Relaxed structures: P-4m2 CdZnTe2(100) [zincblende (110)] on P63/mmc MoSe2(0001)

4 cells of CdZnTe2(100) on 12 of MoSe2(0001), with [001] along [11-20]; the film is strained by +3.8% and −2.9% in the plane and −0.9% along its normal. The learned potential PET-MAD placed the film on the substrate, for up to three pairs of terminations. DFT then relaxed up to 6 Å on each side of the interface, with the rest of the substrate held and the rest of the film rigid, and the same atoms of each slab alone.

The interface (20 Cd, 48 Mo, 96 Se, 40 Te and 20 Zn atoms), relaxed in r2SCAN+rVV10:
224
Lattice="-6.6199 0 0 0 -17.1991 0 0 0 60.48" pbc="T T F"
Se -4.96 -16.244 7.012
Se -1.65 -16.244 7.012
Se -6.615 -13.377 7.012
Se -3.305 -13.377 7.012
Se -4.96 -10.511 7.012
Se -1.65 -10.511 7.012
Se -6.615 -7.644 7.012
Se -3.305 -7.644 7.012
Se -4.96 -4.778 7.012
Se -1.65 -4.778 7.012
Se -6.615 -1.911 7.012
Se -3.305 -1.911 7.012
Mo -6.617 -15.289 8.667
Mo -3.307 -15.289 8.667
Mo -4.962 -12.422 8.667
Mo -1.652 -12.422 8.667
Mo -6.617 -9.556 8.667
Mo -3.307 -9.556 8.667
Mo -4.962 -6.689 8.667
Mo -1.652 -6.689 8.667
Mo -6.617 -3.823 8.667
Mo -3.307 -3.823 8.667
Mo -4.962 -0.956 8.667
Mo -1.652 -0.956 8.667
Se -4.962 -16.245 10.316
Se -1.653 -16.245 10.316
Se -6.617 -13.379 10.316
Se -3.307 -13.379 10.316
Se -4.962 -10.512 10.316
Se -1.653 -10.512 10.316
Se -6.617 -7.646 10.316
Se -3.307 -7.646 10.316
Se -4.962 -4.779 10.316
Se -1.653 -4.779 10.316
Se -6.617 -1.913 10.316
Se -3.307 -1.913 10.316
Se -3.31 -15.288 13.601
Se 0 -15.288 13.601
Se -4.965 -12.422 13.601
Se -1.655 -12.422 13.601
Se -3.31 -9.555 13.601
Se 0 -9.555 13.601
Se -4.965 -6.689 13.601
Se -1.655 -6.689 13.601
Se -3.31 -3.822 13.601
Se 0 -3.822 13.601
Se -4.965 -0.956 13.601
Se -1.655 -0.956 13.601
Mo -4.965 -16.244 15.26
Mo -1.655 -16.244 15.26
Mo -3.31 -13.377 15.26
Mo 0 -13.377 15.26
Mo -4.965 -10.511 15.26
Mo -1.655 -10.511 15.26
Mo -3.31 -7.644 15.26
Mo 0 -7.644 15.26
Mo -4.965 -4.777 15.26
Mo -1.655 -4.777 15.26
Mo -3.31 -1.911 15.26
Mo 0 -1.911 15.26
Se -3.31 -15.288 16.919
Se 0 -15.288 16.919
Se -4.965 -12.422 16.919
Se -1.655 -12.422 16.919
Se -3.31 -9.555 16.919
Se 0 -9.555 16.919
Se -4.965 -6.689 16.919
Se -1.655 -6.689 16.919
Se -3.31 -3.822 16.919
Se 0 -3.822 16.919
Se -4.965 -0.956 16.919
Se -1.655 -0.956 16.919
Se -4.965 -16.244 20.163
Se -1.655 -16.244 20.163
Se -3.31 -13.377 20.163
Se 0 -13.377 20.163
Se -4.965 -10.511 20.163
Se -1.655 -10.511 20.163
Se -3.31 -7.644 20.163
Se 0 -7.644 20.163
Se -4.965 -4.777 20.163
Se -1.655 -4.777 20.163
Se -3.31 -1.911 20.163
Se 0 -1.911 20.163
Mo -3.31 -15.288 21.823
Mo 0 -15.288 21.823
Mo -4.965 -12.422 21.823
Mo -1.655 -12.422 21.823
Mo -3.31 -9.555 21.823
Mo 0 -9.555 21.823
Mo -4.965 -6.689 21.823
Mo -1.655 -6.689 21.823
Mo -3.31 -3.822 21.823
Mo 0 -3.822 21.823
Mo -4.965 -0.956 21.823
Mo -1.655 -0.956 21.823
Se -4.965 -16.244 23.482
Se -1.655 -16.244 23.482
Se -3.31 -13.377 23.482
Se 0 -13.377 23.482
Se -4.965 -10.511 23.482
Se -1.655 -10.511 23.482
Se -3.31 -7.644 23.482
Se 0 -7.644 23.482
Se -4.965 -4.777 23.482
Se -1.655 -4.777 23.482
Se -3.31 -1.911 23.482
Se 0 -1.911 23.482
Se -6.612 -15.281 26.733
Se -3.301 -15.282 26.735
Se -4.957 -12.43 26.738
Se -1.649 -12.425 26.737
Se -6.618 -9.55 26.723
Se -3.308 -9.55 26.719
Se -4.96 -6.683 26.737
Se -1.648 -6.683 26.735
Se -6.612 -3.831 26.734
Se -3.301 -3.823 26.734
Se -4.954 -0.951 26.721
Se -1.641 -0.95 26.716
Mo -4.959 -16.244 28.385
Mo -1.643 -16.243 28.385
Mo -6.614 -13.377 28.398
Mo -3.3 -13.374 28.402
Mo -4.965 -10.51 28.375
Mo -1.651 -10.505 28.38
Mo -6.615 -7.646 28.389
Mo -3.303 -7.64 28.386
Mo -4.958 -4.775 28.397
Mo -1.648 -4.775 28.399
Mo -6.608 -1.914 28.373
Mo -3.295 -1.9 28.376
Se -3.304 -15.3 30.042
Se -1.644 -12.406 30.049
Se -6.616 -9.556 30.047
Se -3.316 -9.557 30.012
Se -1.646 -6.694 30.049
Se -3.304 -3.799 30.038
Se -4.958 -0.958 30.037
Se -1.63 -0.958 30.024
Se -6.611 -15.291 30.056
Se -4.96 -12.412 30.055
Se -4.96 -6.692 30.054
Se -6.612 -3.815 30.056
Te -2.849 -13.752 33.406
Te -2.837 -5.15 33.409
Te -2.908 -0.84 33.423
Te -2.782 -9.445 33.454
Cd -4.388 -11.583 34.043
Cd -4.392 -7.311 34.041
Cd -4.442 -15.871 34.076
Cd -4.429 -3.022 34.061
Te -0.013 -15.897 35.724
Zn -1.554 -13.734 35.67
Te -6.584 -11.6 35.706
Zn -1.521 -9.446 35.724
Te -6.581 -7.295 35.712
Zn -1.549 -5.16 35.676
Te -0.005 -2.998 35.712
Zn -1.576 -0.849 35.663
Cd -4.835 -15.904 37.913
Te -3.005 -13.755 37.911
Cd -4.826 -11.611 37.92
Te -3.007 -9.455 37.928
Cd -4.822 -7.297 37.923
Te -3.005 -5.149 37.912
Cd -4.838 -3.003 37.91
Te -3.013 -0.855 37.915
Te -6.593 -15.904 40.105
Zn -1.51 -13.752 40.107
Te -6.593 -11.604 40.105
Zn -1.51 -9.453 40.107
Te -6.593 -7.304 40.105
Zn -1.51 -5.153 40.107
Te -6.593 -3.005 40.105
Zn -1.51 -0.853 40.107
Cd -4.825 -15.905 42.301
Te -3.009 -13.756 42.302
Cd -4.825 -11.605 42.301
Te -3.009 -9.456 42.302
Cd -4.825 -7.305 42.301
Te -3.009 -5.156 42.302
Cd -4.825 -3.006 42.301
Te -3.009 -0.856 42.302
Te -6.593 -15.904 44.496
Zn -1.51 -13.752 44.498
Te -6.593 -11.604 44.496
Zn -1.51 -9.453 44.498
Te -6.593 -7.304 44.496
Zn -1.51 -5.153 44.498
Te -6.593 -3.005 44.496
Zn -1.51 -0.853 44.498
Cd -4.825 -15.905 46.691
Te -3.009 -13.756 46.692
Cd -4.825 -11.605 46.691
Te -3.009 -9.456 46.692
Cd -4.825 -7.305 46.691
Te -3.009 -5.156 46.692
Cd -4.825 -3.006 46.691
Te -3.009 -0.856 46.692
Te -6.593 -15.904 48.887
Zn -1.51 -13.752 48.889
Te -6.593 -11.604 48.887
Zn -1.51 -9.453 48.889
Te -6.593 -7.304 48.887
Zn -1.51 -5.153 48.889
Te -6.593 -3.005 48.887
Zn -1.51 -0.853 48.889
Te -3.079 -13.741 51.02
Te -3.079 -9.441 51.02
Te -3.079 -5.142 51.02
Te -3.079 -0.842 51.02
Cd -4.91 -15.89 51.191
Cd -4.91 -11.591 51.191
Cd -4.91 -7.291 51.191
Cd -4.91 -2.991 51.191
Zn -1.088 -13.742 52.677
Zn -1.088 -9.442 52.677
Zn -1.088 -5.142 52.677
Zn -1.088 -0.843 52.677
Te -6.533 -15.892 53.493
Te -6.533 -11.592 53.493
Te -6.533 -7.292 53.493
Te -6.533 -2.992 53.493

The strained slab of P-4m2 CdZnTe2(100) [zincblende (110)] alone (20 Cd, 40 Te and 20 Zn atoms), relaxed in r2SCAN+rVV10:
80
Lattice="-6.6199 0 0 0 -17.1991 0 0 0 33.6" pbc="T T F"
Te -2.813 -13.749 6.753
Te -2.813 -9.448 6.751
Te -2.813 -5.149 6.752
Te -2.813 -0.85 6.752
Cd -4.334 -15.898 7.516
Cd -4.335 -11.598 7.515
Cd -4.335 -7.298 7.515
Cd -4.334 -2.998 7.516
Zn -1.515 -13.744 9.014
Zn -1.513 -9.444 9.011
Zn -1.515 -5.146 9.014
Zn -1.512 -0.845 9.012
Te -6.584 -15.895 9.104
Te -6.584 -11.595 9.104
Te -6.585 -7.296 9.104
Te -6.585 -2.997 9.105
Cd -4.808 -15.906 11.308
Te -2.991 -13.755 11.255
Cd -4.808 -11.605 11.309
Te -2.99 -9.456 11.255
Cd -4.808 -7.307 11.309
Te -2.991 -5.156 11.256
Cd -4.807 -3.006 11.309
Te -2.99 -0.857 11.254
Te -6.6 -15.917 13.462
Zn -1.518 -13.765 13.464
Te -6.6 -11.617 13.462
Zn -1.518 -9.465 13.464
Te -6.6 -7.317 13.462
Zn -1.518 -5.165 13.464
Te -6.6 -3.017 13.462
Zn -1.518 -0.865 13.464
Cd -4.833 -15.918 15.657
Te -3.017 -13.768 15.658
Cd -4.833 -11.618 15.657
Te -3.017 -9.468 15.658
Cd -4.833 -7.318 15.657
Te -3.017 -5.169 15.658
Cd -4.833 -3.018 15.657
Te -3.017 -0.869 15.658
Te -6.6 -15.917 17.852
Zn -1.518 -13.765 17.854
Te -6.6 -11.617 17.852
Zn -1.518 -9.465 17.854
Te -6.6 -7.317 17.852
Zn -1.518 -5.165 17.854
Te -6.6 -3.017 17.852
Zn -1.518 -0.865 17.854
Cd -4.833 -15.918 20.048
Te -3.017 -13.768 20.049
Cd -4.833 -11.618 20.048
Te -3.017 -9.468 20.049
Cd -4.833 -7.318 20.048
Te -3.017 -5.169 20.049
Cd -4.833 -3.018 20.048
Te -3.017 -0.869 20.049
Te -6.6 -15.917 22.243
Zn -1.518 -13.765 22.245
Te -6.6 -11.617 22.243
Zn -1.518 -9.465 22.245
Te -6.6 -7.317 22.243
Zn -1.518 -5.165 22.245
Te -6.6 -3.017 22.243
Zn -1.518 -0.865 22.245
Te -3.087 -13.754 24.376
Te -3.087 -9.454 24.376
Te -3.087 -5.154 24.376
Te -3.087 -0.854 24.376
Cd -4.918 -15.903 24.548
Cd -4.918 -11.603 24.548
Cd -4.918 -7.303 24.548
Cd -4.918 -3.004 24.548
Zn -1.096 -13.754 26.033
Zn -1.096 -9.455 26.033
Zn -1.096 -5.155 26.033
Zn -1.096 -0.855 26.033
Te -6.541 -15.904 26.849
Te -6.541 -11.605 26.849
Te -6.541 -7.305 26.849
Te -6.541 -3.005 26.849

The interface (20 Cd, 48 Mo, 96 Se, 40 Te and 20 Zn atoms), relaxed in r2SCAN+rVV10:
224
Lattice="-6.6199 0 0 0 -17.1991 0 0 0 60.48" pbc="T T F"
Se -4.96 -16.244 6.948
Se -1.65 -16.244 6.948
Se -6.615 -13.377 6.948
Se -3.305 -13.377 6.948
Se -4.96 -10.511 6.948
Se -1.65 -10.511 6.948
Se -6.615 -7.644 6.948
Se -3.305 -7.644 6.948
Se -4.96 -4.778 6.948
Se -1.65 -4.778 6.948
Se -6.615 -1.911 6.948
Se -3.305 -1.911 6.948
Mo -6.617 -15.289 8.602
Mo -3.307 -15.289 8.602
Mo -4.962 -12.422 8.602
Mo -1.652 -12.422 8.602
Mo -6.617 -9.556 8.602
Mo -3.307 -9.556 8.602
Mo -4.962 -6.689 8.602
Mo -1.652 -6.689 8.602
Mo -6.617 -3.823 8.602
Mo -3.307 -3.823 8.602
Mo -4.962 -0.956 8.602
Mo -1.652 -0.956 8.602
Se -4.962 -16.245 10.251
Se -1.653 -16.245 10.251
Se -6.617 -13.379 10.251
Se -3.307 -13.379 10.251
Se -4.962 -10.512 10.251
Se -1.653 -10.512 10.251
Se -6.617 -7.646 10.251
Se -3.307 -7.646 10.251
Se -4.962 -4.779 10.251
Se -1.653 -4.779 10.251
Se -6.617 -1.913 10.251
Se -3.307 -1.913 10.251
Se -3.31 -15.288 13.536
Se 0 -15.288 13.536
Se -4.965 -12.422 13.536
Se -1.655 -12.422 13.536
Se -3.31 -9.555 13.536
Se 0 -9.555 13.536
Se -4.965 -6.689 13.536
Se -1.655 -6.689 13.536
Se -3.31 -3.822 13.536
Se 0 -3.822 13.536
Se -4.965 -0.956 13.536
Se -1.655 -0.956 13.536
Mo -4.965 -16.244 15.195
Mo -1.655 -16.244 15.195
Mo -3.31 -13.377 15.195
Mo 0 -13.377 15.195
Mo -4.965 -10.511 15.195
Mo -1.655 -10.511 15.195
Mo -3.31 -7.644 15.195
Mo 0 -7.644 15.195
Mo -4.965 -4.777 15.195
Mo -1.655 -4.777 15.195
Mo -3.31 -1.911 15.195
Mo 0 -1.911 15.195
Se -3.31 -15.288 16.855
Se 0 -15.288 16.855
Se -4.965 -12.422 16.855
Se -1.655 -12.422 16.855
Se -3.31 -9.555 16.855
Se 0 -9.555 16.855
Se -4.965 -6.689 16.855
Se -1.655 -6.689 16.855
Se -3.31 -3.822 16.855
Se 0 -3.822 16.855
Se -4.965 -0.956 16.855
Se -1.655 -0.956 16.855
Se -4.965 -16.244 20.099
Se -1.655 -16.244 20.099
Se -3.31 -13.377 20.099
Se 0 -13.377 20.099
Se -4.965 -10.511 20.099
Se -1.655 -10.511 20.099
Se -3.31 -7.644 20.099
Se 0 -7.644 20.099
Se -4.965 -4.777 20.099
Se -1.655 -4.777 20.099
Se -3.31 -1.911 20.099
Se 0 -1.911 20.099
Mo -3.31 -15.288 21.758
Mo 0 -15.288 21.758
Mo -4.965 -12.422 21.758
Mo -1.655 -12.422 21.758
Mo -3.31 -9.555 21.758
Mo 0 -9.555 21.758
Mo -4.965 -6.689 21.758
Mo -1.655 -6.689 21.758
Mo -3.31 -3.822 21.758
Mo 0 -3.822 21.758
Mo -4.965 -0.956 21.758
Mo -1.655 -0.956 21.758
Se -4.965 -16.244 23.418
Se -1.655 -16.244 23.418
Se -3.31 -13.377 23.418
Se 0 -13.377 23.418
Se -4.965 -10.511 23.418
Se -1.655 -10.511 23.418
Se -3.31 -7.644 23.418
Se 0 -7.644 23.418
Se -4.965 -4.777 23.418
Se -1.655 -4.777 23.418
Se -3.31 -1.911 23.418
Se 0 -1.911 23.418
Se -6.619 -15.296 26.675
Se -3.308 -15.289 26.675
Se -4.96 -12.416 26.667
Se -1.647 -12.417 26.663
Se -6.617 -9.551 26.678
Se -3.307 -9.551 26.682
Se -4.963 -6.697 26.679
Se -1.654 -6.692 26.679
Se -3.314 -3.819 26.665
Se -0.004 -3.818 26.667
Se -4.966 -0.953 26.679
Se -1.654 -0.952 26.68
Mo -4.965 -16.242 28.337
Mo -1.655 -16.241 28.34
Mo -6.614 -13.381 28.319
Mo -3.303 -13.369 28.322
Mo -4.965 -10.511 28.333
Mo -1.649 -10.511 28.333
Mo -6.618 -7.645 28.34
Mo -3.306 -7.642 28.345
Mo -4.971 -4.779 28.32
Mo -1.656 -4.774 28.324
Mo -3.311 -1.909 28.331
Mo 0 -1.913 28.334
Se -6.618 -15.283 29.997
Se -3.312 -15.27 29.98
Se -4.964 -12.425 29.983
Se -1.639 -12.427 29.971
Se -6.617 -9.557 30
Se -3.308 -9.563 29.991
Se -4.965 -6.682 29.997
Se -1.649 -6.676 29.99
Se -3.321 -3.828 29.961
Se -0.002 -3.824 29.99
Se -4.965 -0.957 29.997
Se -1.654 -0.959 29.994
Te -2.861 -16.459 33.436
Te -2.924 -12.145 33.436
Te -2.889 -7.862 33.422
Te -2.813 -3.549 33.48
Zn -4.077 -14.319 34.227
Zn -4.099 -9.991 34.244
Zn -4.038 -5.695 34.232
Zn -4.038 -1.41 34.246
Cd -1.237 -16.462 35.721
Cd -1.259 -12.157 35.693
Cd -1.247 -7.844 35.697
Cd -1.211 -3.554 35.771
Te -6.046 -14.303 35.912
Te -6.061 -10.005 35.928
Te -6.019 -5.712 35.908
Te -6.016 -1.4 35.92
Te -2.931 -16.453 38.015
Te -2.934 -12.16 38.009
Te -2.928 -7.863 38.008
Te -2.939 -3.563 38.03
Zn -4.49 -14.305 38.077
Zn -4.486 -10.011 38.08
Zn -4.484 -5.721 38.082
Zn -4.478 -1.404 38.088
Cd -1.198 -16.46 40.243
Te -6.002 -14.311 40.244
Cd -1.198 -12.16 40.243
Te -6.002 -10.011 40.244
Cd -1.198 -7.86 40.243
Te -6.002 -5.711 40.244
Cd -1.198 -3.561 40.243
Te -6.002 -1.411 40.244
Te -2.966 -16.459 42.439
Zn -4.504 -14.307 42.441
Te -2.966 -12.159 42.439
Zn -4.504 -10.008 42.441
Te -2.966 -7.859 42.439
Zn -4.504 -5.708 42.441
Te -2.966 -3.56 42.439
Zn -4.504 -1.408 42.441
Cd -1.198 -16.46 44.634
Te -6.002 -14.311 44.635
Cd -1.198 -12.16 44.634
Te -6.002 -10.011 44.635
Cd -1.198 -7.86 44.634
Te -6.002 -5.711 44.635
Cd -1.198 -3.561 44.634
Te -6.002 -1.411 44.635
Te -2.966 -16.459 46.829
Zn -4.504 -14.307 46.831
Te -2.966 -12.159 46.829
Zn -4.504 -10.008 46.831
Te -2.966 -7.859 46.829
Zn -4.504 -5.708 46.831
Te -2.966 -3.56 46.829
Zn -4.504 -1.408 46.831
Cd -1.198 -16.46 49.025
Te -6.002 -14.311 49.026
Cd -1.198 -12.16 49.025
Te -6.002 -10.011 49.026
Cd -1.198 -7.86 49.025
Te -6.002 -5.711 49.026
Cd -1.198 -3.561 49.025
Te -6.002 -1.411 49.026
Te -2.986 -16.45 51.21
Te -2.986 -12.15 51.21
Te -2.986 -7.851 51.21
Te -2.986 -3.551 51.21
Zn -4.543 -14.298 51.275
Zn -4.543 -9.999 51.275
Zn -4.543 -5.699 51.275
Zn -4.543 -1.399 51.275
Cd -0.736 -16.452 52.796
Cd -0.736 -12.152 52.796
Cd -0.736 -7.853 52.796
Cd -0.736 -3.553 52.796
Te -5.831 -14.303 53.547
Te -5.831 -10.003 53.547
Te -5.831 -5.703 53.547
Te -5.831 -1.403 53.547

The strained slab of P-4m2 CdZnTe2(100) [zincblende (110)] alone (20 Cd, 40 Te and 20 Zn atoms), relaxed in r2SCAN+rVV10:
80
Lattice="-6.6199 0 0 0 -17.1991 0 0 0 33.6" pbc="T T F"
Te -2.885 -16.45 6.746
Te -2.883 -12.152 6.748
Te -2.884 -7.851 6.747
Te -2.882 -3.551 6.748
Zn -4.054 -14.299 7.58
Zn -4.053 -10.001 7.579
Zn -4.052 -5.7 7.58
Zn -4.051 -1.401 7.58
Cd -1.234 -16.45 9.021
Cd -1.234 -12.15 9.025
Cd -1.233 -7.85 9.024
Cd -1.232 -3.55 9.026
Te -6.035 -14.301 9.246
Te -6.034 -10.001 9.246
Te -6.033 -5.701 9.247
Te -6.034 -1.4 9.246
Te -2.935 -16.464 11.323
Te -2.936 -12.164 11.324
Te -2.935 -7.863 11.324
Te -2.936 -3.564 11.325
Zn -4.479 -14.313 11.403
Zn -4.479 -10.013 11.403
Zn -4.478 -5.713 11.403
Zn -4.479 -1.413 11.402
Cd -1.203 -16.472 13.55
Te -6.007 -14.323 13.551
Cd -1.203 -12.172 13.55
Te -6.007 -10.023 13.551
Cd -1.203 -7.872 13.55
Te -6.007 -5.723 13.551
Cd -1.203 -3.573 13.55
Te -6.007 -1.423 13.551
Te -2.971 -16.471 15.746
Zn -4.509 -14.319 15.748
Te -2.971 -12.171 15.746
Zn -4.509 -10.02 15.748
Te -2.971 -7.872 15.746
Zn -4.509 -5.72 15.748
Te -2.971 -3.572 15.746
Zn -4.509 -1.42 15.748
Cd -1.203 -16.472 17.941
Te -6.007 -14.323 17.942
Cd -1.203 -12.172 17.941
Te -6.007 -10.023 17.942
Cd -1.203 -7.872 17.941
Te -6.007 -5.723 17.942
Cd -1.203 -3.573 17.941
Te -6.007 -1.423 17.942
Te -2.971 -16.471 20.136
Zn -4.509 -14.319 20.138
Te -2.971 -12.171 20.136
Zn -4.509 -10.02 20.138
Te -2.971 -7.872 20.136
Zn -4.509 -5.72 20.138
Te -2.971 -3.572 20.136
Zn -4.509 -1.42 20.138
Cd -1.203 -16.472 22.332
Te -6.007 -14.323 22.333
Cd -1.203 -12.172 22.332
Te -6.007 -10.023 22.333
Cd -1.203 -7.872 22.332
Te -6.007 -5.723 22.333
Cd -1.203 -3.573 22.332
Te -6.007 -1.423 22.333
Te -2.992 -16.462 24.517
Te -2.992 -12.162 24.517
Te -2.992 -7.863 24.517
Te -2.992 -3.563 24.517
Zn -4.549 -14.31 24.582
Zn -4.549 -10.011 24.582
Zn -4.549 -5.711 24.582
Zn -4.549 -1.411 24.582
Cd -0.741 -16.464 26.103
Cd -0.741 -12.164 26.103
Cd -0.741 -7.865 26.103
Cd -0.741 -3.565 26.103
Te -5.837 -14.315 26.854
Te -5.837 -10.015 26.854
Te -5.837 -5.715 26.854
Te -5.837 -1.415 26.854
